Relaxed structures from a DFT study of these cases:
- an O vacancy with added N near the interface of amorphous Al2O3 on bixbyite In2O3(001)
- an O vacancy near the interface of amorphous Al2O3 on bixbyite In2O3(001)

They can include metastable forms and reference structures, such as a clean host or a free molecule. Learned potentials proposed many of the starting structures, and made any amorphous part.

A periodic cell (Al44In48NO137, charge +2, net moment 1 μB), relaxed in HSE06:
230
Lattice="10.1571 0 0 0 10.1571 0 0 0 26.5713" pbc="T T T"
O 9.587 3.238 0.006
O 6.469 4.014 0.16
O 1.96 4.497 0.298
O 3.873 9.483 0.36
In 2.678 7.792 0.979
In 7.873 2.694 1.132
In 0.09 4.95 1.114
In 0.211 9.845 1.09
In 7.617 7.759 1.165
In 5.293 0.571 1.256
In 2.717 2.785 1.263
In 5.364 5.435 1.288
O 9.312 1.247 2.104
O 6.314 9.096 2.139
O 4.201 4.043 2.247
O 1.198 6.44 2.152
O 4.008 6.796 2.338
O 1.714 9.178 2.424
O 8.74 4.135 2.495
O 6.799 6.349 2.538
O 9.077 8.671 2.483
O 3.667 1.339 2.558
O 6.499 1.734 2.63
O 1.373 3.634 2.7
In 7.822 0.129 3.33
In 2.654 5.249 3.322
In 9.977 2.677 3.691
In 0.478 7.763 3.657
In 5.519 7.771 3.674
In 4.919 2.68 3.768
In 2.664 0.16 3.999
In 7.793 5.228 4.068
O 1.346 1.7 4.842
O 6.44 3.685 4.83
O 9.106 6.811 4.812
O 4.005 8.732 4.767
O 8.743 1.274 4.87
O 3.657 4.142 4.912
O 1.727 6.361 4.889
O 6.788 9.197 4.861
O 6.318 6.444 5.24
O 1.251 9.112 5.212
O 4.097 1.341 5.285
O 9.201 4.036 5.268
In 0.148 0.493 6.212
In 2.683 2.711 6.215
In 7.773 2.698 6.219
In 5.214 4.907 6.226
In 0.154 5.592 6.217
In 2.666 7.783 6.209
In 7.751 7.784 6.204
In 5.224 9.97 6.202
O 6.336 1.363 7.185
O 1.267 4.057 7.199
O 4.093 6.446 7.197
O 9.181 9.121 7.18
O 1.709 1.285 7.588
O 9.107 1.723 7.634
O 6.787 4.126 7.554
O 8.73 6.371 7.561
O 6.404 8.756 7.626
O 3.634 9.206 7.555
O 4.017 3.673 7.671
O 1.333 6.83 7.659
In 7.749 0.167 8.379
In 2.682 5.255 8.406
In 0.492 2.701 8.724
In 5.566 2.711 8.743
In 4.852 7.801 8.73
In 9.942 7.792 8.752
In 2.667 0.17 9.095
In 7.756 5.251 9.066
O 9.112 3.663 9.842
O 6.396 6.83 9.838
O 6.785 1.284 9.939
O 4.017 1.739 9.921
O 1.311 8.769 9.938
O 8.709 9.221 9.928
O 1.711 4.128 9.951
O 3.627 6.395 9.961
O 6.363 4.07 10.296
O 9.166 6.444 10.337
O 4.072 9.168 10.328
O 1.243 1.368 10.364
In 7.771 2.706 11.232
In 0.144 4.879 11.218
In 5.228 5.613 11.243
In 7.689 7.801 11.243
In 5.201 0.551 11.287
In 2.677 2.709 11.287
In 2.692 7.836 11.29
In 0.094 10.007 11.283
O 4.121 4.058 12.154
O 6.268 9.158 12.228
O 1.261 6.403 12.266
O 9.164 1.364 12.385
O 6.416 1.838 12.649
O 8.762 4.11 12.576
O 6.738 6.366 12.632
O 9.049 8.772 12.608
O 1.373 3.672 12.722
O 4.008 6.895 12.698
O 3.608 1.35 12.821
O 1.632 9.156 12.783
In 7.659 0.153 13.413
In 2.73 5.285 13.368
In 0.314 7.641 13.634
In 4.895 2.792 13.802
In 9.996 2.788 13.823
In 5.502 7.799 13.881
In 7.843 5.226 14.065
In 2.597 0.155 14.228
O 3.872 4.328 14.799
O 8.952 6.796 14.751
O 6.995 8.978 14.869
O 1.012 1.395 15.037
O 4.125 9.07 14.97
O 6.642 3.72 15.099
O 5.683 1.336 15.249
O 8.526 1.352 15.172
O 9.342 4.093 15.343
O 2.107 6.247 15.273
O 6.332 6.391 15.446
O 0.705 8.558 15.561
Al 7.102 2.146 15.796
Al 7.932 7.829 15.776
N 9.637 9.009 15.976
Al 4.758 0.121 16.107
Al 9.9 0.692 16.065
O 3.261 1.074 16.273
Al 3.069 4.908 16.273
Al 6.101 4.897 16.344
O 1.626 3.824 16.4
Al 0.049 4.684 16.738
Al 1.612 7.159 16.723
Al 1.956 2.094 16.812
O 4.691 4.146 17.129
O 7.57 4.926 17.442
O 0.119 6.388 17.395
O 7.455 7.801 17.476
O 0.55 1.17 17.564
O 7.287 2.067 17.553
O 2.837 6.064 17.65
O 5.583 9.846 17.589
O 1.546 8.492 17.943
O 9.799 3.851 18.331
Al 8.032 3.453 18.422
Al 7.848 6.399 18.43
O 2.511 2.792 18.474
Al 4.238 3.228 18.57
Al 5.944 8.256 18.602
Al 6.505 0.794 18.741
Al 0.273 7.709 19.037
O 4.189 7.912 19.007
Al 0.748 0.651 19.291
O 6.337 6.56 19.326
Al 2.708 8.749 19.262
O 5.024 1.802 19.37
Al 1.128 3.551 19.389
Al 3.312 6.154 19.397
O 6.806 9.4 19.649
O 9.814 9.406 19.627
O 2.489 0.273 19.695
O 6.947 3.84 19.712
O 4.348 4.591 19.665
O 9.043 6.788 19.686
O 7.754 1.407 20.026
O 1.78 7.396 20.122
O 0.341 2.144 20.187
O 1.902 4.925 20.194
Al 6.055 5.237 20.507
Al 8.264 9.778 20.68
Al 3.943 1.033 20.785
Al 6.523 2.529 20.936
O 4.021 6.331 21.167
Al 3.727 4.257 21.434
Al 8.597 6.729 21.441
O 3.106 2.499 21.488
Al 9.29 2.24 21.586
O 5.538 1.228 21.742
O 7.301 5.636 21.744
Al 1.713 6.147 21.685
O 5.47 3.97 21.77
O 7.911 8.344 21.835
O 3.713 9.515 21.755
O 9.203 0.504 22.01
O 7.777 2.922 22.115
O 10.111 6.081 22.091
Al 3.979 7.756 22.237
O 0.167 3.383 22.482
O 2.499 4.674 22.663
Al 1.84 2.865 22.825
O 2.363 7.413 22.836
O 1.5 0.993 22.952
Al 6.957 4.225 23.111
Al 2.934 0.014 23.211
Al 0.02 0.084 23.43
Al 6.946 8.312 23.379
Al 5.737 1.198 23.497
Al 10.023 4.907 23.477
O 5.234 7.731 23.469
O 0.116 8.584 23.979
O 6.907 10.036 23.993
O 4.111 0.938 24.119
O 6.164 2.747 24.166
O 8.456 4.677 24.177
O 6.146 5.394 24.181
O 7.965 7.386 24.445
O 1.617 3.206 24.592
O 0.893 5.887 24.599
Al 1.758 7.717 24.563
O 2.514 9.359 24.658
O 9.497 1.075 24.786
Al 4.847 6.329 24.925
Al 2.344 4.901 25.214
O 4.118 4.581 25.305
Al 7.509 5.811 25.274
Al 7.938 0.366 25.395
O 3.152 6.808 25.439
Al 9.46 7.79 25.425
Al 0.473 2.273 25.597
Al 5.279 3.267 25.6
Al 3.232 0.484 25.767
O 6.034 6.719 26.303
O 0.9 8.093 26.34
O 8.622 9.164 26.327
O 4.223 2.008 26.441
O 1.6 1.189 26.529
O 6.944 1.186 26.523
O 8.803 6.358 26.556

A periodic cell (Al44In48NO137, charge +2, net moment 1 μB), relaxed in HSE06:
230
Lattice="10.1571 0 0 0 10.1571 0 0 0 26.5713" pbc="T T T"
O 9.58 3.23 0.007
O 6.458 4.001 0.161
O 1.957 4.494 0.287
O 3.867 9.479 0.358
In 2.674 7.789 0.975
In 7.867 2.687 1.13
In 0.088 4.945 1.109
In 0.207 9.841 1.084
In 7.614 7.756 1.158
In 5.288 0.567 1.253
In 2.713 2.784 1.255
In 5.363 5.432 1.285
O 9.309 1.243 2.101
O 1.195 6.438 2.148
O 6.312 9.093 2.134
O 4.195 4.043 2.242
O 4.006 6.796 2.333
O 1.71 9.178 2.42
O 8.735 4.133 2.491
O 6.796 6.349 2.533
O 9.073 8.669 2.477
O 3.663 1.34 2.553
O 6.495 1.73 2.628
O 1.369 3.634 2.691
In 7.821 0.128 3.327
In 2.65 5.25 3.318
In 9.973 2.679 3.686
In 0.476 7.765 3.653
In 5.515 7.773 3.67
In 4.915 2.683 3.764
In 2.659 0.164 3.995
In 7.791 5.231 4.064
O 1.344 1.707 4.84
O 6.436 3.691 4.825
O 9.102 6.816 4.809
O 4.003 8.738 4.764
O 8.741 1.278 4.866
O 3.654 4.148 4.908
O 1.725 6.366 4.885
O 6.784 9.201 4.858
O 6.315 6.45 5.235
O 1.247 9.119 5.208
O 4.092 1.347 5.281
O 9.2 4.042 5.264
In 0.146 0.502 6.21
In 2.68 2.719 6.213
In 7.771 2.704 6.213
In 5.21 4.917 6.222
In 0.151 5.6 6.215
In 2.664 7.792 6.206
In 7.746 7.79 6.201
In 5.221 9.977 6.2
O 6.335 1.371 7.178
O 1.266 4.068 7.199
O 4.092 6.458 7.197
O 9.177 9.131 7.176
O 6.788 4.137 7.547
O 1.706 1.296 7.586
O 9.106 1.734 7.632
O 8.728 6.381 7.557
O 6.399 8.764 7.625
O 3.63 9.218 7.555
O 4.015 3.687 7.666
O 1.329 6.842 7.655
In 7.749 0.175 8.375
In 2.68 5.27 8.403
In 0.491 2.714 8.726
In 5.568 2.724 8.734
In 4.845 7.817 8.735
In 9.938 7.806 8.748
In 2.664 0.184 9.096
In 7.756 5.261 9.063
O 9.119 3.683 9.841
O 6.395 6.842 9.839
O 6.788 1.298 9.926
O 4.02 1.756 9.908
O 1.304 8.781 9.938
O 8.709 9.233 9.93
O 1.71 4.154 9.953
O 3.614 6.415 9.963
O 6.367 4.08 10.291
O 9.166 6.457 10.329
O 4.061 9.183 10.334
O 1.248 1.383 10.364
In 7.785 2.712 11.22
In 0.15 4.913 11.227
In 5.225 5.623 11.23
In 7.699 7.808 11.245
In 5.207 0.571 11.271
In 2.684 2.734 11.275
In 2.665 7.856 11.3
In 0.096 10.014 11.295
O 4.125 4.079 12.152
O 6.268 9.171 12.21
O 1.223 6.448 12.33
O 9.17 1.375 12.376
O 6.436 1.847 12.635
O 8.77 4.123 12.57
O 6.727 6.378 12.636
O 9.046 8.771 12.621
O 1.38 3.699 12.714
O 3.99 6.904 12.681
O 3.641 1.389 12.797
O 1.637 9.204 12.793
In 7.661 0.147 13.417
In 2.722 5.301 13.365
In 0.313 7.697 13.747
In 4.935 2.812 13.792
In 10.001 2.798 13.818
In 5.458 7.832 13.832
In 7.861 5.24 14.05
In 2.615 0.234 14.202
O 3.911 4.368 14.782
O 8.904 6.818 14.818
O 6.923 8.966 14.859
O 1.077 1.519 15.032
O 4.099 9.1 14.95
O 6.683 3.706 15.088
O 5.742 1.327 15.221
O 8.599 1.296 15.152
O 9.35 4.11 15.338
O 2.13 6.306 15.279
O 6.315 6.384 15.454
N 0.352 8.96 15.52
Al 7.176 2.118 15.775
Al 7.737 7.742 15.78
Al 10.015 0.565 15.988
Al 4.781 0.136 16.082
O 3.308 1.13 16.244
O 9.329 8.991 16.208
Al 3.124 4.881 16.273
Al 6.116 4.865 16.333
O 1.649 3.863 16.395
Al 0.061 4.688 16.733
Al 1.953 2.107 16.762
Al 1.728 7.081 16.798
O 4.71 4.108 17.118
O 0.195 6.384 17.406
O 0.582 1.128 17.514
O 7.3 2.062 17.538
O 7.563 4.92 17.453
O 7.353 7.753 17.497
O 5.572 9.849 17.584
O 2.93 6.03 17.658
O 1.581 8.487 17.87
O 9.807 3.844 18.314
Al 8.044 3.437 18.416
O 2.51 2.785 18.452
Al 7.779 6.376 18.468
Al 4.237 3.207 18.565
Al 5.919 8.258 18.618
Al 6.516 0.789 18.722
Al 0.259 7.689 18.975
O 4.182 7.909 19.021
Al 0.75 0.643 19.244
Al 2.697 8.744 19.241
O 5.036 1.794 19.371
Al 1.135 3.539 19.374
Al 3.337 6.14 19.415
O 6.301 6.552 19.389
O 6.807 9.399 19.642
O 9.823 9.387 19.583
O 2.488 0.263 19.676
O 6.966 3.825 19.715
O 4.359 4.567 19.671
O 9.029 6.776 19.658
O 7.768 1.399 20.014
O 1.765 7.389 20.072
O 0.339 2.127 20.153
O 1.909 4.915 20.178
Al 6.069 5.199 20.528
Al 8.278 9.757 20.658
Al 3.943 1.016 20.776
Al 6.523 2.503 20.93
O 3.98 6.317 21.175
Al 3.725 4.234 21.433
Al 8.606 6.711 21.427
O 3.103 2.481 21.48
Al 9.284 2.22 21.552
O 5.536 1.21 21.737
Al 1.722 6.138 21.667
O 5.47 3.952 21.777
O 7.322 5.606 21.751
O 7.918 8.325 21.819
O 3.707 9.509 21.751
O 9.214 0.483 21.986
O 7.773 2.889 22.116
O 10.12 6.067 22.073
Al 3.969 7.752 22.235
O 0.161 3.37 22.444
O 2.491 4.657 22.654
Al 1.827 2.853 22.812
O 2.349 7.413 22.822
O 1.496 0.988 22.954
Al 6.971 4.198 23.117
Al 2.931 0.012 23.207
Al 0.014 0.078 23.421
Al 6.95 8.297 23.363
Al 5.737 1.184 23.492
Al 10.033 4.891 23.462
O 5.238 7.711 23.45
O 0.114 8.581 23.975
O 6.906 10.02 23.984
O 4.109 0.934 24.115
O 6.17 2.729 24.169
O 8.469 4.659 24.174
O 6.154 5.373 24.179
O 7.967 7.373 24.434
O 1.583 3.215 24.575
O 0.888 5.89 24.589
Al 1.755 7.711 24.552
O 2.518 9.349 24.651
O 9.487 1.07 24.774
Al 4.849 6.311 24.914
Al 2.338 4.901 25.202
O 4.111 4.566 25.283
Al 7.517 5.801 25.265
Al 7.932 0.355 25.388
O 3.152 6.796 25.423
Al 9.461 7.78 25.417
Al 0.459 2.269 25.588
Al 5.274 3.258 25.594
Al 3.228 0.477 25.762
O 6.033 6.709 26.294
O 0.9 8.088 26.334
O 8.621 9.154 26.319
O 4.217 2.001 26.437
O 1.594 1.186 26.515
O 6.941 1.172 26.521
O 8.802 6.351 26.551

A periodic cell (Al44In48NO137, charge +1), relaxed in HSE06:
230
Lattice="10.1571 0 0 0 10.1571 0 0 0 26.5713" pbc="T T T"
O 6.47 4.006 0.17
O 1.977 4.502 0.284
O 3.892 9.499 0.361
In 2.701 7.794 0.962
In 7.892 2.699 1.118
In 0.104 4.958 1.087
In 7.631 7.767 1.149
In 0.23 9.851 1.082
In 5.313 0.583 1.248
In 2.73 2.791 1.254
In 5.372 5.443 1.268
O 9.326 1.252 2.103
O 1.209 6.439 2.145
O 6.331 9.102 2.132
O 4.21 4.053 2.244
O 4.023 6.801 2.334
O 1.729 9.176 2.42
O 8.757 4.142 2.48
O 6.812 6.354 2.526
O 9.091 8.675 2.476
O 3.68 1.345 2.556
O 6.513 1.739 2.627
O 1.387 3.634 2.693
In 7.835 0.131 3.325
In 2.664 5.251 3.316
In 0.49 7.762 3.649
In 9.989 2.681 3.684
In 5.532 7.773 3.666
In 4.926 2.684 3.763
In 2.675 0.161 3.994
In 7.801 5.229 4.056
O 1.354 1.7 4.84
O 6.449 3.687 4.825
O 9.114 6.812 4.807
O 4.015 8.73 4.764
O 8.753 1.276 4.867
O 3.664 4.141 4.912
O 1.735 6.36 4.884
O 6.798 9.196 4.857
O 6.325 6.443 5.233
O 1.259 9.113 5.207
O 4.104 1.34 5.283
O 9.208 4.037 5.259
In 0.155 0.493 6.214
In 2.688 2.709 6.219
In 7.779 2.697 6.218
In 5.221 4.907 6.228
In 0.159 5.592 6.217
In 2.673 7.782 6.21
In 7.757 7.781 6.204
In 5.23 9.967 6.203
O 6.343 1.36 7.179
O 1.269 4.054 7.2
O 4.096 6.442 7.197
O 9.187 9.119 7.181
O 6.792 4.123 7.55
O 1.712 1.283 7.589
O 9.112 1.721 7.633
O 8.732 6.366 7.558
O 6.405 8.752 7.622
O 3.637 9.204 7.554
O 4.02 3.672 7.671
O 1.334 6.828 7.654
In 7.754 0.161 8.386
In 2.68 5.25 8.415
In 0.492 2.7 8.738
In 5.566 2.703 8.748
In 4.854 7.797 8.74
In 9.941 7.784 8.761
In 2.663 0.16 9.104
In 7.756 5.247 9.075
O 9.11 3.661 9.847
O 6.4 6.825 9.837
O 6.784 1.277 9.929
O 4.014 1.728 9.915
O 1.312 8.756 9.94
O 8.709 9.208 9.933
O 1.702 4.128 9.961
O 3.622 6.39 9.96
O 6.357 4.063 10.289
O 9.17 6.434 10.335
O 4.064 9.153 10.328
O 1.238 1.355 10.364
In 7.768 2.702 11.239
In 5.224 5.606 11.25
In 5.199 0.531 11.289
In 2.673 2.7 11.294
In 0.134 4.877 11.258
In 2.68 7.819 11.311
In 7.701 7.784 11.272
In 0.095 9.99 11.302
O 4.115 4.048 12.15
O 6.267 9.136 12.227
O 1.24 6.407 12.318
O 9.149 1.352 12.379
O 6.41 1.817 12.627
O 8.743 4.101 12.586
O 6.739 6.348 12.615
O 9.068 8.766 12.631
O 1.356 3.647 12.728
O 4.007 6.874 12.695
O 3.608 1.33 12.801
O 1.642 9.153 12.78
In 7.643 0.13 13.421
In 2.724 5.269 13.387
In 0.346 7.677 13.739
In 9.981 2.739 13.837
In 4.897 2.761 13.801
In 5.497 7.747 13.924
In 7.81 5.224 14.088
In 2.601 0.147 14.228
O 8.902 6.827 14.725
O 3.822 4.24 14.8
O 6.993 8.94 14.872
O 0.985 1.31 15.021
O 4.118 9.058 14.96
O 6.625 3.649 15.072
O 5.709 1.279 15.203
O 8.546 1.252 15.198
O 9.286 4.05 15.313
O 2.167 6.238 15.282
O 6.178 6.277 15.388
O 0.748 8.521 15.683
Al 7.123 2.089 15.783
Al 8.062 7.941 15.802
Al 4.753 0.112 16.088
Al 9.922 0.526 16.095
O 3.27 1.094 16.245
Al 6.032 4.812 16.309
Al 3.047 4.873 16.28
O 1.579 3.802 16.361
N 9.63 8.89 16.419
Al 10.152 4.648 16.701
Al 1.936 2.086 16.789
Al 1.617 7.11 16.763
O 4.639 4.088 17.125
O 0.035 6.35 17.208
O 7.503 4.872 17.397
O 0.567 1.176 17.546
O 7.24 2.064 17.542
O 7.453 7.779 17.456
O 5.603 9.851 17.548
O 2.811 6.003 17.682
O 1.468 8.356 18.087
O 9.748 3.854 18.316
Al 9.849 8.118 18.312
Al 7.98 3.434 18.434
Al 7.75 6.324 18.391
O 2.459 2.789 18.461
Al 4.182 3.209 18.579
Al 5.908 8.273 18.577
Al 6.457 0.811 18.725
O 4.171 7.955 18.922
Al 0.737 0.708 19.279
O 4.963 1.773 19.345
O 6.275 6.567 19.276
Al 1.096 3.598 19.366
Al 3.352 6.181 19.423
Al 2.638 8.684 19.353
O 9.002 6.938 19.505
O 9.65 9.574 19.466
O 6.756 9.424 19.639
O 2.432 0.24 19.733
O 6.912 3.901 19.716
O 4.297 4.552 19.683
O 7.7 1.457 19.996
O 0.331 2.194 20.192
O 1.865 4.91 20.23
O 2.212 7.332 20.379
Al 5.987 5.345 20.571
Al 8.218 9.852 20.642
Al 3.951 1.01 20.78
Al 6.54 2.582 20.94
O 4.39 6.281 21.196
Al 8.63 6.799 21.287
O 3.139 2.48 21.512
Al 3.771 4.226 21.451
Al 9.334 2.28 21.608
O 5.566 1.249 21.728
O 7.354 5.694 21.701
Al 1.705 6.154 21.674
O 5.512 3.96 21.799
O 7.929 8.389 21.79
O 3.756 9.519 21.762
O 9.222 0.532 21.977
O 10.101 6.129 22.042
O 7.818 2.959 22.107
Al 4.02 7.726 22.178
O 0.2 3.409 22.528
O 2.549 4.678 22.665
Al 1.877 2.87 22.829
O 1.524 0.986 22.943
O 2.461 7.339 22.895
Al 6.977 4.26 23.089
Al 2.969 0.008 23.209
Al 6.968 8.327 23.338
Al 0.039 0.085 23.397
Al 10.005 4.968 23.434
Al 5.758 1.214 23.48
O 5.251 7.77 23.477
O 0.156 8.586 23.957
O 6.938 10.055 23.97
O 4.139 0.941 24.122
O 6.193 2.757 24.166
O 8.463 4.71 24.167
O 6.162 5.427 24.161
O 7.985 7.427 24.434
O 1.701 3.165 24.605
O 0.918 5.872 24.576
Al 1.804 7.716 24.563
O 2.534 9.369 24.663
O 9.523 1.077 24.763
Al 4.864 6.376 24.897
Al 2.366 4.878 25.188
Al 7.525 5.856 25.245
O 4.145 4.605 25.296
Al 7.958 0.377 25.374
Al 9.485 7.816 25.406
O 3.178 6.831 25.488
Al 0.503 2.268 25.578
Al 5.294 3.28 25.587
Al 3.254 0.493 25.759
O 6.062 6.734 26.293
O 0.914 8.097 26.332
O 8.649 9.182 26.319
O 4.238 2.021 26.438
O 1.613 1.185 26.537
O 6.97 1.184 26.518
O 8.823 6.375 26.537
O 9.611 3.234 26.558

A periodic cell (Al44In48NO137, net moment 1 μB), relaxed in HSE06:
230
Lattice="10.1571 0 0 0 10.1571 0 0 0 26.5713" pbc="T T T"
O 9.582 3.226 0.001
O 6.44 3.992 0.18
O 1.944 4.493 0.26
O 3.87 9.491 0.364
In 2.679 7.782 0.957
In 7.867 2.689 1.127
In 0.085 4.951 1.09
In 0.21 9.841 1.081
In 2.709 2.793 1.246
In 7.611 7.76 1.152
In 5.289 0.577 1.254
In 5.354 5.437 1.276
O 9.309 1.243 2.107
O 1.193 6.432 2.145
O 6.312 9.096 2.136
O 4.187 4.049 2.246
O 4.005 6.797 2.334
O 1.712 9.172 2.419
O 8.737 4.134 2.487
O 6.795 6.348 2.531
O 9.073 8.668 2.479
O 3.66 1.345 2.556
O 6.494 1.732 2.635
O 1.367 3.635 2.687
In 7.821 0.126 3.332
In 2.648 5.247 3.323
In 9.974 2.676 3.689
In 0.478 7.76 3.654
In 5.519 7.768 3.673
In 4.91 2.683 3.77
In 2.661 0.158 3.998
In 7.79 5.226 4.066
O 1.345 1.702 4.839
O 6.438 3.684 4.829
O 9.104 6.809 4.806
O 4.002 8.729 4.76
O 8.742 1.276 4.87
O 3.653 4.139 4.915
O 1.725 6.361 4.882
O 6.786 9.191 4.857
O 6.316 6.44 5.236
O 1.25 9.113 5.209
O 4.093 1.337 5.282
O 9.201 4.035 5.262
In 0.15 0.497 6.225
In 2.681 2.706 6.231
In 7.772 2.698 6.232
In 5.215 4.904 6.243
In 0.153 5.588 6.226
In 2.667 7.78 6.218
In 7.75 7.781 6.213
In 5.223 9.968 6.212
O 6.337 1.363 7.179
O 1.265 4.052 7.207
O 4.09 6.441 7.198
O 9.177 9.121 7.174
O 3.636 9.206 7.545
O 1.711 1.284 7.586
O 9.113 1.727 7.638
O 6.792 4.126 7.555
O 8.727 6.364 7.553
O 1.329 6.819 7.645
O 6.402 8.755 7.621
O 4.021 3.669 7.674
In 7.749 0.167 8.399
In 2.676 5.246 8.433
In 0.494 2.705 8.763
In 5.566 2.706 8.772
In 4.855 7.798 8.752
In 9.942 7.786 8.76
In 2.67 0.167 9.108
In 7.763 5.248 9.09
O 6.406 6.825 9.827
O 6.785 1.288 9.932
O 4.011 1.733 9.928
O 9.111 3.668 9.862
O 1.318 8.762 9.89
O 8.717 9.212 9.926
O 1.704 4.13 9.979
O 3.624 6.391 9.958
O 6.363 4.066 10.295
O 9.185 6.436 10.326
O 4.073 9.156 10.316
O 1.248 1.365 10.354
In 5.188 0.539 11.319
In 2.674 2.687 11.342
In 7.777 2.71 11.268
In 0.137 4.885 11.296
In 5.236 5.605 11.267
In 2.669 7.824 11.3
In 7.716 7.795 11.271
In 0.109 9.999 11.3
O 4.124 4.043 12.163
O 6.284 9.146 12.209
O 9.164 1.369 12.363
O 1.226 6.433 12.351
O 6.411 1.819 12.628
O 8.752 4.112 12.618
O 6.782 6.363 12.585
O 9.083 8.776 12.63
O 1.352 3.654 12.745
O 4.016 6.876 12.672
O 1.669 9.194 12.665
O 3.618 1.312 12.84
In 7.663 0.135 13.431
In 2.728 5.273 13.386
In 0.376 7.756 13.795
In 4.914 2.736 13.853
In 9.985 2.726 13.902
In 5.497 7.75 13.9
In 7.868 5.29 14.117
In 2.564 0.062 14.278
O 3.854 4.274 14.806
O 8.91 6.945 14.825
O 6.951 8.946 14.849
O 4.161 9.057 14.981
O 1.064 1.407 15.061
O 6.711 3.595 15.08
O 8.671 1.172 15.173
O 5.806 1.257 15.208
O 9.345 4.149 15.324
O 6.167 6.186 15.257
O 2.171 6.284 15.251
O 1.09 8.884 15.451
Al 7.251 2.031 15.784
Al 7.925 7.982 15.895
Al 4.787 0.139 16.083
Al 10.138 0.223 16.072
O 3.348 1.166 16.237
Al 6.039 4.769 16.252
Al 3.072 4.934 16.282
O 1.621 3.863 16.398
Al 1.938 2.095 16.724
Al 0.068 4.754 16.706
Al 1.69 7.288 16.672
N 9.17 8.987 16.867
O 4.65 4.106 17.119
O 0.152 6.469 17.198
O 7.466 4.895 17.402
O 7.015 7.607 17.365
O 0.653 1.098 17.525
O 7.311 2.071 17.556
O 2.879 6.119 17.642
O 5.566 9.912 17.595
O 1.498 8.48 18.038
O 9.774 3.925 18.305
Al 8.006 3.487 18.412
Al 7.588 6.341 18.413
Al 9.909 8.097 18.393
O 2.473 2.786 18.461
Al 4.189 3.217 18.561
Al 5.852 8.309 18.593
Al 6.514 0.828 18.721
O 4.153 7.994 19.008
Al 0.77 0.703 19.26
Al 1.107 3.585 19.346
O 5.024 1.829 19.389
Al 3.363 6.219 19.403
O 6.229 6.61 19.438
Al 2.614 8.715 19.374
O 8.915 6.935 19.459
O 6.837 9.42 19.591
O 9.761 9.531 19.615
O 6.947 3.912 19.729
O 4.305 4.575 19.661
O 2.471 0.27 19.766
O 7.731 1.451 20.049
O 0.313 2.189 20.159
O 1.895 4.877 20.25
O 2.114 7.322 20.315
Al 5.953 5.315 20.608
Al 8.254 9.832 20.658
Al 3.937 1.026 20.78
Al 6.494 2.571 20.922
O 4.285 6.257 21.23
Al 8.571 6.777 21.262
Al 3.695 4.252 21.42
Al 9.26 2.264 21.547
O 3.105 2.486 21.514
Al 1.675 6.162 21.648
O 5.538 1.23 21.74
O 5.455 3.948 21.794
O 7.317 5.673 21.752
O 7.904 8.37 21.797
O 3.742 9.501 21.783
O 9.186 0.536 22.017
O 10.063 6.117 22.004
O 7.761 2.943 22.117
Al 3.993 7.72 22.203
O 0.147 3.39 22.487
O 2.491 4.677 22.69
Al 1.824 2.863 22.808
O 2.409 7.352 22.875
O 1.504 0.98 22.954
Al 6.95 4.24 23.094
Al 2.947 0.006 23.212
Al 6.95 8.308 23.341
Al 0.015 0.091 23.408
Al 9.975 4.954 23.401
Al 5.739 1.201 23.484
O 5.233 7.738 23.489
O 0.126 8.588 23.968
O 6.909 10.033 23.984
O 4.12 0.928 24.134
O 6.169 2.739 24.18
O 8.448 4.692 24.171
O 6.138 5.393 24.188
O 7.961 7.408 24.443
O 1.64 3.163 24.59
O 0.87 5.881 24.563
Al 1.771 7.712 24.551
O 2.51 9.361 24.666
O 9.497 1.064 24.788
Al 4.839 6.356 24.903
Al 2.324 4.868 25.152
Al 7.51 5.834 25.248
O 4.106 4.592 25.293
Al 7.933 0.359 25.382
Al 9.464 7.796 25.406
O 3.148 6.823 25.47
Al 0.47 2.265 25.583
Al 5.264 3.278 25.586
Al 3.232 0.485 25.76
O 6.035 6.724 26.301
O 0.891 8.089 26.338
O 8.624 9.162 26.324
O 4.216 2.015 26.443
O 1.592 1.184 26.537
O 6.952 1.165 26.534
O 8.8 6.359 26.546
